Relaxed structures from a DFT study of an adlayer of Cp on Ni-terminated δ-Ni2Si(100) (axes b < a < c)

They can include metastable forms and reference structures, such as a clean host or a free molecule. Learned potentials proposed many of the starting structures, and made any amorphous part.

A slab (C25H25Ni72Si36), relaxed in rev-vdW-DF2 with the first 48 atoms held:
158
Lattice="13.1821 0 0 -5.6624 11.904 0 0 0 25" pbc="T T F"
Ni -0.02 1.707 6
Ni 10.021 3.691 6
Ni 6.881 5.675 6
Ni 3.74 7.659 6
Ni 0.599 9.643 6
Ni -2.542 11.627 6
Ni 4.464 1.849 6.646
Ni 1.323 3.833 6.646
Ni -1.818 5.817 6.646
Ni 8.223 7.801 6.646
Ni 5.083 9.785 6.646
Ni 1.942 11.769 6.646
Si 8.826 1.8 6.872
Si 5.686 3.784 6.872
Si 2.545 5.768 6.872
Si -0.596 7.752 6.872
Si -3.737 9.736 6.872
Si 6.305 11.72 6.872
Si 2.235 1.8 7.232
Si -0.905 3.784 7.232
Si 9.136 5.768 7.232
Si 5.995 7.752 7.232
Si 2.854 9.736 7.232
Si -0.286 11.72 7.232
Ni 11.055 1.849 7.459
Ni 7.914 3.833 7.459
Ni 4.773 5.817 7.459
Ni 1.632 7.801 7.459
Ni -1.508 9.785 7.459
Ni -4.649 11.769 7.459
Ni 6.571 1.707 8.104
Ni 3.43 3.691 8.104
Ni 0.289 5.675 8.104
Ni -2.851 7.659 8.104
Ni 7.19 9.643 8.104
Ni 4.049 11.627 8.104
Ni 3.47 0.277 8.508
Ni 0.33 2.261 8.508
Ni 10.371 4.245 8.508
Ni 7.23 6.229 8.508
Ni 4.09 8.213 8.508
Ni 0.949 10.197 8.508
Ni 12.169 0.135 9.154
Ni 9.028 2.119 9.154
Ni 5.887 4.103 9.154
Ni 2.747 6.087 9.154
Ni -0.394 8.071 9.154
Ni -3.535 10.055 9.154
Si 1.514 4.146 9.246
Si 7.799 0.178 9.335
Si 4.673 2.171 9.341
Si -1.627 6.147 9.332
Si 8.428 8.105 9.334
Si 5.273 10.075 9.255
Si 4.964 6.114 9.744
Si 1.23 0.174 9.762
Si 11.235 2.155 9.759
Si 8.093 4.137 9.791
Si 1.812 8.092 9.786
Si -1.32 10.082 9.751
Ni 5.568 0.119 9.884
Ni 2.449 2.114 9.884
Ni -0.735 4.091 9.872
Ni 6.187 8.032 9.921
Ni 3.033 10.025 9.911
Ni 9.325 6.073 9.952
Ni 10.017 0.243 10.522
Ni 7.563 10.148 10.501
Ni 6.896 2.216 10.634
Ni 3.781 4.254 10.609
Ni 0.581 6.199 10.559
Ni -2.488 8.23 10.625
Ni 0.009 1.753 11.007
Ni 3.816 7.67 11.049
Ni 10.06 3.707 11.085
Ni 6.853 5.758 11.091
Ni 0.582 9.709 11.056
Ni -2.501 11.651 11.075
Ni 1.295 3.816 11.43
Ni 5.105 9.742 11.484
Ni 4.5 1.873 11.606
Ni -1.835 5.813 11.568
Ni 8.21 7.829 11.603
Ni 1.964 11.757 11.603
Si 6.309 11.697 11.739
Si 8.848 1.749 11.971
Si 5.635 3.811 11.986
Si 2.492 5.741 11.987
Si -3.757 9.709 12.047
Si -0.292 11.689 12.143
Si 2.238 1.81 12.18
Si -0.906 3.778 12.176
Ni 7.889 3.82 12.242
Si -0.625 7.667 12.172
Ni 1.63 7.814 12.2
Si 2.921 9.72 12.245
Ni 11.082 1.808 12.348
Si 9.115 5.798 12.284
Si 6.026 7.768 12.326
Ni -4.642 11.804 12.319
Ni 4.713 5.788 12.525
Ni -1.507 9.787 12.536
Ni 7.184 9.837 12.905
Ni 4.2 11.567 12.942
Ni 3.205 3.71 12.995
Ni 0.341 5.572 12.964
Ni -2.831 7.647 13.032
Ni 6.576 1.56 13.205
C 11.511 0.508 14.124
C 7.146 11.648 14.127
H 0.567 0.331 14.233
H 11.559 1.615 14.244
C 5.549 7.42 14.306
H 5.069 8.408 14.337
H 3.552 6.431 14.627
C -1.85 9.824 14.602
C 4.632 6.316 14.681
H -2.138 10.875 14.69
H 7.129 3.975 14.829
C 2.263 4.052 14.801
C 1.313 5.193 14.775
C -2.859 8.772 14.777
C 7.883 1.866 14.924
H 8.958 2.021 14.891
C 6.915 2.911 14.873
H -3.916 8.989 14.898
C 6.921 10.46 14.928
C 4.911 11.626 14.906
C 7.196 0.621 15.029
C 5.621 2.309 14.964
H 4.667 2.825 14.965
C 0.021 4.673 15.049
H 1.619 6.214 15.008
H 7.683 7.756 14.964
C 5.793 0.899 15.059
C 6.762 7.194 15.077
C -0.614 9.272 15.111
H 0.346 9.787 15.127
H 1.984 11.537 15.075
H 5.003 0.169 15.203
C 1.476 2.906 15.205
C 0.149 3.268 15.318
H 3.237 4.217 15.272
H -0.869 5.26 15.266
C -2.201 7.612 15.255
H 9.688 0.119 15.401
H 1.891 1.916 15.401
H 7.706 9.882 15.413
C 5.587 10.476 15.386
C -0.82 7.953 15.473
H -0.669 2.617 15.619
H -2.699 6.71 15.611
C 5.287 5.559 15.663
H -0.057 7.276 15.847
C 6.595 6.071 15.862
H 5.157 9.75 16.076
H 4.86 4.739 16.238
H 7.345 5.645 16.529

A slab (C25H25Ni72Si36), relaxed in rev-vdW-DF2 with the first 48 atoms held:
158
Lattice="13.1821 0 0 -5.6624 11.904 0 0 0 25" pbc="T T F"
Ni -0.02 1.707 6
Ni 10.021 3.691 6
Ni 6.881 5.675 6
Ni 3.74 7.659 6
Ni 0.599 9.643 6
Ni -2.542 11.627 6
Ni 4.464 1.849 6.646
Ni 1.323 3.833 6.646
Ni -1.818 5.817 6.646
Ni 8.223 7.801 6.646
Ni 5.083 9.785 6.646
Ni 1.942 11.769 6.646
Si 8.826 1.8 6.872
Si 5.686 3.784 6.872
Si 2.545 5.768 6.872
Si -0.596 7.752 6.872
Si -3.737 9.736 6.872
Si 6.305 11.72 6.872
Si 2.235 1.8 7.232
Si -0.905 3.784 7.232
Si 9.136 5.768 7.232
Si 5.995 7.752 7.232
Si 2.854 9.736 7.232
Si -0.286 11.72 7.232
Ni 11.055 1.849 7.459
Ni 7.914 3.833 7.459
Ni 4.773 5.817 7.459
Ni 1.632 7.801 7.459
Ni -1.508 9.785 7.459
Ni -4.649 11.769 7.459
Ni 6.571 1.707 8.104
Ni 3.43 3.691 8.104
Ni 0.289 5.675 8.104
Ni -2.851 7.659 8.104
Ni 7.19 9.643 8.104
Ni 4.049 11.627 8.104
Ni 3.47 0.277 8.508
Ni 0.33 2.261 8.508
Ni 10.371 4.245 8.508
Ni 7.23 6.229 8.508
Ni 4.09 8.213 8.508
Ni 0.949 10.197 8.508
Ni 12.169 0.135 9.154
Ni 9.028 2.119 9.154
Ni 5.887 4.103 9.154
Ni 2.747 6.087 9.154
Ni -0.394 8.071 9.154
Ni -3.535 10.055 9.154
Si 8.416 8.111 9.234
Si 7.798 0.17 9.339
Si 4.657 2.138 9.284
Si 1.513 4.148 9.339
Si -1.606 6.139 9.344
Si 5.274 10.113 9.324
Si 11.229 2.155 9.749
Si 8.131 4.146 9.741
Si 4.971 6.129 9.705
Si 1.191 0.17 9.77
Si 1.831 8.088 9.788
Si -1.323 10.076 9.77
Ni 2.42 2.107 9.921
Ni -0.723 4.085 9.894
Ni 9.347 6.076 9.889
Ni 6.172 8.06 9.878
Ni 3.048 10.04 9.937
Ni 5.557 0.1 9.958
Ni 6.988 2.224 10.525
Ni 10.044 0.309 10.624
Ni 3.741 4.253 10.554
Ni 0.615 6.173 10.629
Ni -2.512 8.181 10.621
Ni 7.491 10.162 10.56
Ni 6.909 5.728 11.007
Ni 0.649 9.712 11.039
Ni -2.514 11.684 11.03
Ni -0.042 1.801 11.055
Ni 9.991 3.663 11.132
Ni 3.824 7.59 11.112
Ni 8.21 7.81 11.424
Ni 4.456 1.822 11.53
Si 5.702 3.773 11.648
Ni 1.329 3.877 11.62
Ni -1.82 5.813 11.609
Ni 5.058 9.762 11.563
Ni 1.923 11.805 11.608
Si -3.767 9.755 11.949
Si 2.622 5.729 12.004
Si -0.624 7.72 11.965
Si 6.252 11.646 12.015
Si 2.234 1.812 12.238
Si 8.79 1.78 12.173
Si -0.941 3.748 12.159
Si 9.111 5.771 12.168
Ni 1.631 7.767 12.226
Si 5.999 7.755 12.17
Ni -4.691 11.797 12.204
Si 2.836 9.746 12.259
Ni -1.525 9.756 12.277
Si -0.271 11.734 12.352
Ni 7.844 3.881 12.477
Ni 11.07 1.813 12.575
Ni 4.923 5.737 12.582
Ni 6.495 1.857 12.894
Ni 3.577 3.636 12.93
Ni -3.139 7.715 13.045
Ni 7.292 9.533 12.973
Ni 4.011 11.614 13.016
Ni 0.203 5.607 13.231
H -1.497 9.939 13.999
C -0.828 10.88 14.11
C 6.813 3.963 14.412
C 5.985 5.165 14.402
H 3.162 0.43 14.592
C 11.203 1.429 14.647
C 5.934 2.841 14.614
C 4.62 4.777 14.624
H 1.122 9.832 14.625
H 12.272 1.636 14.747
C 4.572 3.33 14.716
H 6.39 6.138 14.65
C 8.729 7.493 14.668
C 7.524 8.375 14.658
C 10.707 0.052 14.768
H 7.849 3.969 14.773
H 5.682 11.079 14.826
H 8.634 6.432 14.905
C 0.351 10.535 14.94
C -1.569 11.874 14.919
H 6.235 1.877 15.049
C -0.175 4.574 15.045
C 1.202 4.942 15.038
H 3.876 5.449 15.046
H -2.039 5.819 15.022
C -0.954 5.772 15.014
C 1.281 6.366 14.992
C -0.053 6.878 14.979
H 2.185 6.971 15.008
H -0.315 7.933 14.979
H 6.546 7.995 14.958
H -0.561 3.565 15.141
H 2.029 4.241 15.076
C -3.352 8.302 15.108
C 7.971 9.68 15.057
C 9.372 0.107 15.231
C 10.158 2.269 15.198
H 3.8 2.765 15.241
H 10.211 3.355 15.281
C -3.824 9.62 15.321
H 7.341 10.5 15.398
C 9.065 1.483 15.519
H -2.406 7.933 15.5
H 3.112 11.157 15.542
H -3.22 10.447 15.684
H 8.118 1.84 15.917
C 4.767 0.172 16.091
C 0.293 11.25 16.103
H 4.474 0.855 16.889
H 1.024 11.221 16.911

A slab (C30H30Ni72Si36), relaxed in rev-vdW-DF2 with the first 48 atoms held:
168
Lattice="13.1821 0 0 -5.6624 11.904 0 0 0 25" pbc="T T F"
Ni -0.02 1.707 6
Ni 10.021 3.691 6
Ni 6.881 5.675 6
Ni 3.74 7.659 6
Ni 0.599 9.643 6
Ni -2.542 11.627 6
Ni 4.464 1.849 6.646
Ni 1.323 3.833 6.646
Ni -1.818 5.817 6.646
Ni 8.223 7.801 6.646
Ni 5.083 9.785 6.646
Ni 1.942 11.769 6.646
Si 8.826 1.8 6.872
Si 5.686 3.784 6.872
Si 2.545 5.768 6.872
Si -0.596 7.752 6.872
Si -3.737 9.736 6.872
Si 6.305 11.72 6.872
Si 2.235 1.8 7.232
Si -0.905 3.784 7.232
Si 9.136 5.768 7.232
Si 5.995 7.752 7.232
Si 2.854 9.736 7.232
Si -0.286 11.72 7.232
Ni 11.055 1.849 7.459
Ni 7.914 3.833 7.459
Ni 4.773 5.817 7.459
Ni 1.632 7.801 7.459
Ni -1.508 9.785 7.459
Ni -4.649 11.769 7.459
Ni 6.571 1.707 8.104
Ni 3.43 3.691 8.104
Ni 0.289 5.675 8.104
Ni -2.851 7.659 8.104
Ni 7.19 9.643 8.104
Ni 4.049 11.627 8.104
Ni 3.47 0.277 8.508
Ni 0.33 2.261 8.508
Ni 10.371 4.245 8.508
Ni 7.23 6.229 8.508
Ni 4.09 8.213 8.508
Ni 0.949 10.197 8.508
Ni 12.169 0.135 9.154
Ni 9.028 2.119 9.154
Ni 5.887 4.103 9.154
Ni 2.747 6.087 9.154
Ni -0.394 8.071 9.154
Ni -3.535 10.055 9.154
Si 7.809 0.177 9.233
Si 4.66 2.168 9.314
Si 8.403 8.106 9.28
Si 1.508 4.162 9.38
Si -1.603 6.112 9.373
Si 5.29 10.088 9.357
Si 1.207 0.182 9.729
Si 1.813 8.121 9.749
Si -1.31 10.089 9.728
Si 11.26 2.141 9.782
Si 8.096 4.124 9.77
Si 4.943 6.101 9.781
Ni 5.567 0.108 9.858
Ni 2.428 2.114 9.909
Ni 9.334 6.077 9.9
Ni 3.059 10.036 9.878
Ni -0.716 4.072 10.033
Ni 6.174 8.027 9.96
Ni 7.47 10.243 10.529
Ni 10.11 0.207 10.605
Ni 6.87 2.206 10.573
Ni 3.758 4.187 10.632
Ni 0.634 6.282 10.621
Ni -2.433 8.175 10.577
Ni 10.068 3.782 11.008
Ni 6.889 5.715 11.029
Ni 3.709 7.707 11.039
Ni -2.517 11.678 11.008
Ni 0.055 1.664 11.079
Ni 0.498 9.582 11.144
Ni 1.929 11.693 11.407
Ni 4.493 1.802 11.547
Ni 8.209 7.766 11.519
Ni 1.297 3.797 11.64
Ni 5.11 9.736 11.639
Ni -1.819 5.834 11.652
Si -3.759 9.73 11.65
Si 8.802 1.743 11.898
Si 2.486 5.724 11.992
Si 5.667 3.692 12.073
Si -0.28 11.66 12.134
Si 2.243 1.796 12.213
Ni 11.042 1.833 12.227
Ni 7.904 3.793 12.208
Si 9.123 5.758 12.21
Si -0.659 7.742 12.181
Si 2.857 9.694 12.16
Si 6.276 11.636 12.199
Ni 4.73 5.787 12.265
Si 6.052 7.732 12.347
Si -0.896 3.831 12.462
Ni -4.578 11.719 12.497
Ni 1.633 7.822 12.598
Ni -1.651 9.859 12.565
Ni -2.996 7.763 12.949
Ni 7.359 9.632 12.904
Ni 6.708 1.482 12.99
Ni 0.32 5.726 13.021
Ni 3.853 11.623 12.986
Ni 3.488 3.546 13.1
H 10.693 2.147 13.874
H 4.71 6.193 14.046
C 11.503 2.957 14.106
C 5.59 6.926 14.137
C -2.546 10.65 14.395
C -3.969 10.989 14.41
H 9.994 4.61 14.548
H 7.207 5.378 14.534
H 2.578 5.617 14.543
C 6.935 0.101 14.57
H 4.213 1.571 14.566
C 1.693 6.247 14.578
C -2.421 9.234 14.593
C 8.484 9.755 14.608
C 2.565 11.264 14.579
C 1.769 7.696 14.705
C -3.747 8.667 14.693
H 4.472 8.829 14.729
H -1.787 11.377 14.678
H -0.058 1.528 14.755
H 5.586 3.873 14.824
H 2.563 10.206 14.839
H 0.346 11.467 14.777
H 1.35 0.024 14.853
C 3.776 2.518 14.884
C 10.775 3.957 14.933
C 6.687 6.27 14.886
H 2.73 8.181 14.858
C 5.19 8.065 15.013
H -1.525 8.754 14.97
C 9.227 0.278 15.053
C 7.205 1.424 15.051
C -0.736 2.323 15.055
C 4.56 3.705 15.138
C 0.441 5.811 15.105
H 7.496 9.711 15.093
H 9.19 7.714 15.165
C 8.598 1.523 15.312
H 10.224 0.009 15.41
H 6.46 2.12 15.436
H 0.229 4.785 15.393
C 0.591 8.09 15.441
H 9.096 2.407 15.703
C -0.203 6.977 15.659
H 1.847 1.851 15.848
C 2.629 2.6 15.767
H 0.378 9.111 15.759
C 3.895 4.464 16.122
C 6.878 6.928 16.066
C 5.962 8.048 16.139
C 11.235 3.881 16.215
H -1.169 6.958 16.162
C -0.918 2.864 16.294
C 2.712 3.774 16.503
H 4.237 5.419 16.521
H 7.6 6.659 16.837
H 5.919 8.774 16.951
H 10.898 4.495 17.051
H -0.371 2.595 17.199
H 1.981 4.131 17.226

A slab (C30H30Ni72Si36), relaxed in rev-vdW-DF2 with the first 48 atoms held:
168
Lattice="13.1821 0 0 -5.6624 11.904 0 0 0 25" pbc="T T F"
Ni -0.02 1.707 6
Ni 10.021 3.691 6
Ni 6.881 5.675 6
Ni 3.74 7.659 6
Ni 0.599 9.643 6
Ni -2.542 11.627 6
Ni 4.464 1.849 6.646
Ni 1.323 3.833 6.646
Ni -1.818 5.817 6.646
Ni 8.223 7.801 6.646
Ni 5.083 9.785 6.646
Ni 1.942 11.769 6.646
Si 8.826 1.8 6.872
Si 5.686 3.784 6.872
Si 2.545 5.768 6.872
Si -0.596 7.752 6.872
Si -3.737 9.736 6.872
Si 6.305 11.72 6.872
Si 2.235 1.8 7.232
Si -0.905 3.784 7.232
Si 9.136 5.768 7.232
Si 5.995 7.752 7.232
Si 2.854 9.736 7.232
Si -0.286 11.72 7.232
Ni 11.055 1.849 7.459
Ni 7.914 3.833 7.459
Ni 4.773 5.817 7.459
Ni 1.632 7.801 7.459
Ni -1.508 9.785 7.459
Ni -4.649 11.769 7.459
Ni 6.571 1.707 8.104
Ni 3.43 3.691 8.104
Ni 0.289 5.675 8.104
Ni -2.851 7.659 8.104
Ni 7.19 9.643 8.104
Ni 4.049 11.627 8.104
Ni 3.47 0.277 8.508
Ni 0.33 2.261 8.508
Ni 10.371 4.245 8.508
Ni 7.23 6.229 8.508
Ni 4.09 8.213 8.508
Ni 0.949 10.197 8.508
Ni 12.169 0.135 9.154
Ni 9.028 2.119 9.154
Ni 5.887 4.103 9.154
Ni 2.747 6.087 9.154
Ni -0.394 8.071 9.154
Ni -3.535 10.055 9.154
Si 7.804 0.178 9.254
Si 4.663 2.168 9.322
Si 8.397 8.106 9.275
Si 1.512 4.167 9.405
Si -1.609 6.101 9.354
Si 5.292 10.09 9.353
Si 1.209 0.188 9.718
Si 1.823 8.124 9.732
Si 11.267 2.143 9.784
Si 8.1 4.125 9.768
Si 4.945 6.099 9.773
Si -1.307 10.082 9.753
Ni 5.562 0.112 9.89
Ni 2.433 2.127 9.89
Ni 9.321 6.072 9.889
Ni 3.06 10.041 9.881
Ni -0.701 4.07 10.045
Ni 6.169 8.027 9.967
Ni 6.886 2.207 10.542
Ni -2.472 8.149 10.528
Ni 7.475 10.25 10.548
Ni 10.093 0.222 10.608
Ni 0.617 6.29 10.606
Ni 3.76 4.188 10.683
Ni 10.091 3.791 10.997
Ni 6.885 5.723 11.031
Ni 3.711 7.696 11.046
Ni -2.511 11.695 10.999
Ni 0.071 1.667 11.102
Ni 0.559 9.599 11.103
Ni 1.935 11.71 11.442
Ni 8.19 7.783 11.517
Ni 4.496 1.836 11.573
Ni -1.829 5.854 11.631
Si -3.748 9.728 11.634
Ni 5.112 9.728 11.625
Ni 1.349 3.829 11.702
Si 8.812 1.745 11.95
Si 2.479 5.808 11.931
Si 2.235 1.759 12.15
Si 5.709 3.703 12.054
Si -0.659 7.758 12.132
Si 6.279 11.649 12.144
Ni 11.048 1.845 12.244
Ni 7.94 3.809 12.181
Si 9.13 5.778 12.199
Si 2.887 9.692 12.152
Si -0.273 11.672 12.178
Ni 4.717 5.754 12.278
Si 6.034 7.734 12.382
Ni -1.603 9.809 12.423
Si -0.89 3.864 12.459
Ni -4.539 11.681 12.509
Ni 1.624 7.872 12.624
Ni 6.714 1.574 12.949
Ni -2.989 7.788 12.919
Ni 7.31 9.631 12.922
Ni 0.302 5.796 13.009
Ni 3.876 11.594 12.995
Ni 3.531 3.334 13.373
H 10.75 2.122 13.911
H 4.744 5.995 13.955
C 11.512 2.987 14.107
C 5.589 6.789 14.101
C -3.544 10.921 14.298
H 7.285 5.311 14.429
C -2.774 9.67 14.36
H 1.876 10.548 14.457
H -3.048 11.852 14.542
H 9.91 4.539 14.559
C 1.56 6.682 14.627
C -4.924 10.611 14.595
C 2.417 11.483 14.573
H 4.474 0.995 14.731
H 0.034 1.666 14.726
H 2.48 6.109 14.651
C 1.548 8.125 14.748
C -3.703 8.607 14.659
C 8.146 9.182 14.746
H -1.745 9.667 14.728
C 7.341 0.849 14.763
C 4.088 1.989 14.934
C 10.759 3.967 14.928
C 6.659 6.093 14.86
H 4.215 8.431 14.852
H 2.447 8.701 14.943
H 1.869 1.647 15.037
C -0.646 2.456 15.027
C 0.269 6.197 15.044
H 7.542 11.322 15.011
H 6.317 0.765 15.147
C 2.706 2.331 15.058
C 4.995 7.72 15.098
C 3.723 11.64 15.111
C 4.851 3.174 15.154
H 5.933 3.254 15.155
H -3.451 7.688 15.198
C 2.619 3.718 15.347
C 0.282 8.485 15.33
H 7.336 8.703 15.288
H 4.425 10.834 15.336
C 3.939 4.235 15.417
H 0.047 5.188 15.383
C 8.263 1.72 15.455
H 1.7 4.254 15.541
C -0.481 7.346 15.49
C 9.47 1.068 15.644
H 0.01 9.501 15.614
H 4.211 5.245 15.713
H 8.046 2.737 15.783
H -1.486 7.293 15.906
H 10.349 1.483 16.134
C -0.779 3.057 16.247
C -1.884 3.995 16.182
C 6.646 6.531 16.152
C 5.62 7.548 16.299
H 10.967 4.627 17.007
H 7.302 6.185 16.951
H -0.167 2.868 17.129
H 5.406 8.1 17.215

A slab (C30H30Ni72Si36), relaxed in rev-vdW-DF2 with the first 48 atoms held:
168
Lattice="13.1821 0 0 -5.6624 11.904 0 0 0 25" pbc="T T F"
Ni -0.02 1.707 6
Ni 10.021 3.691 6
Ni 6.881 5.675 6
Ni 3.74 7.659 6
Ni 0.599 9.643 6
Ni -2.542 11.627 6
Ni 4.464 1.849 6.646
Ni 1.323 3.833 6.646
Ni -1.818 5.817 6.646
Ni 8.223 7.801 6.646
Ni 5.083 9.785 6.646
Ni 1.942 11.769 6.646
Si 8.826 1.8 6.872
Si 5.686 3.784 6.872
Si 2.545 5.768 6.872
Si -0.596 7.752 6.872
Si -3.737 9.736 6.872
Si 6.305 11.72 6.872
Si 2.235 1.8 7.232
Si -0.905 3.784 7.232
Si 9.136 5.768 7.232
Si 5.995 7.752 7.232
Si 2.854 9.736 7.232
Si -0.286 11.72 7.232
Ni 11.055 1.849 7.459
Ni 7.914 3.833 7.459
Ni 4.773 5.817 7.459
Ni 1.632 7.801 7.459
Ni -1.508 9.785 7.459
Ni -4.649 11.769 7.459
Ni 6.571 1.707 8.104
Ni 3.43 3.691 8.104
Ni 0.289 5.675 8.104
Ni -2.851 7.659 8.104
Ni 7.19 9.643 8.104
Ni 4.049 11.627 8.104
Ni 3.47 0.277 8.508
Ni 0.33 2.261 8.508
Ni 10.371 4.245 8.508
Ni 7.23 6.229 8.508
Ni 4.09 8.213 8.508
Ni 0.949 10.197 8.508
Ni 12.169 0.135 9.154
Ni 9.028 2.119 9.154
Ni 5.887 4.103 9.154
Ni 2.747 6.087 9.154
Ni -0.394 8.071 9.154
Ni -3.535 10.055 9.154
Si 7.808 0.178 9.23
Si 4.66 2.169 9.322
Si 8.401 8.103 9.274
Si 1.512 4.16 9.365
Si -1.604 6.11 9.366
Si 5.289 10.088 9.358
Si 1.204 0.185 9.736
Si 1.82 8.117 9.745
Si -1.312 10.093 9.722
Si 11.257 2.14 9.781
Si 8.094 4.119 9.774
Si 4.95 6.098 9.785
Ni 5.568 0.109 9.86
Ni 2.428 2.115 9.916
Ni 9.333 6.071 9.895
Ni 3.059 10.036 9.875
Ni -0.714 4.076 10.011
Ni 6.173 8.029 9.958
Ni 7.469 10.241 10.528
Ni 10.106 0.203 10.605
Ni 6.859 2.218 10.585
Ni 3.776 4.182 10.622
Ni -2.469 8.177 10.556
Ni 0.645 6.287 10.663
Ni 10.08 3.786 11.017
Ni 6.916 5.726 11.016
Ni 3.718 7.702 11.043
Ni -2.514 11.682 11.006
Ni 0.046 1.686 11.083
Ni 0.524 9.61 11.121
Ni 1.937 11.705 11.402
Ni 8.217 7.777 11.514
Ni 4.49 1.81 11.557
Ni 1.288 3.833 11.622
Ni 5.117 9.733 11.641
Ni -1.792 5.835 11.654
Si -3.757 9.746 11.653
Si 8.798 1.749 11.898
Si 2.543 5.737 11.956
Si -0.663 7.785 12.049
Si -0.273 11.677 12.138
Si 2.226 1.812 12.216
Ni 11.031 1.816 12.232
Si 5.667 3.675 12.162
Ni 7.909 3.805 12.21
Si 9.139 5.773 12.208
Si 2.858 9.689 12.152
Si 6.276 11.632 12.197
Ni 4.777 5.779 12.264
Si -0.908 3.787 12.437
Si 6.069 7.736 12.353
Ni -4.586 11.732 12.487
Ni 1.612 7.8 12.579
Ni -1.641 9.877 12.57
Ni -2.976 7.783 12.934
Ni 7.377 9.635 12.906
Ni 6.719 1.482 13.008
Ni 3.851 11.61 12.987
Ni 3.458 3.568 13.061
Ni 0.325 5.665 13.074
H 10.639 2.17 13.859
C 11.482 2.941 14.113
H 4.781 6.185 14.072
C 5.643 6.939 14.157
C -2.531 10.724 14.393
C -3.969 10.992 14.396
H 4.347 1.811 14.51
H 10.035 4.658 14.515
H 7.28 5.406 14.51
C 2.049 7.256 14.544
C 6.941 0.077 14.576
C 0.73 7.789 14.622
C -2.336 9.319 14.609
C 8.544 9.725 14.593
C 2.558 11.214 14.572
C 1.93 5.817 14.742
C -3.637 8.684 14.693
H -1.813 11.5 14.654
H 1.306 0.008 14.842
H -0.199 1.41 14.82
H 2.962 7.796 14.77
H 0.504 8.843 14.773
H 4.532 8.843 14.788
H 2.543 10.151 14.825
H 0.341 11.465 14.79
C 3.88 2.724 14.899
C 10.775 3.97 14.921
H 2.778 5.148 14.865
C 6.765 6.293 14.877
C -0.187 6.681 14.891
C 5.254 8.072 15.049
C 9.239 0.205 15.054
C 7.239 1.391 15.065
C -0.83 2.252 15.091
C 0.586 5.494 15.061
H -1.242 6.771 15.138
H -1.438 8.903 15.052
H 7.551 9.63 15.063
H 5.698 4.035 15.247
H 9.343 7.734 15.193
C 8.634 1.46 15.322
H 0.25 4.534 15.437
H 4.568 11.818 15.407
H 1.85 1.936 15.526
H 6.508 2.1 15.454
C 4.706 3.728 15.564
H 9.15 2.333 15.716
C 2.675 2.615 15.719
C 6.976 6.944 16.057
C 11.186 3.868 16.219
C 6.051 8.054 16.157
C -1.031 2.792 16.329
C 4.023 4.208 16.663
C 2.765 3.51 16.761
H 7.717 6.676 16.811
H 10.85 4.495 17.046
H 6.023 8.778 16.972
H -0.54 2.481 17.252
H 4.369 4.993 17.335
H 2.007 3.686 17.524
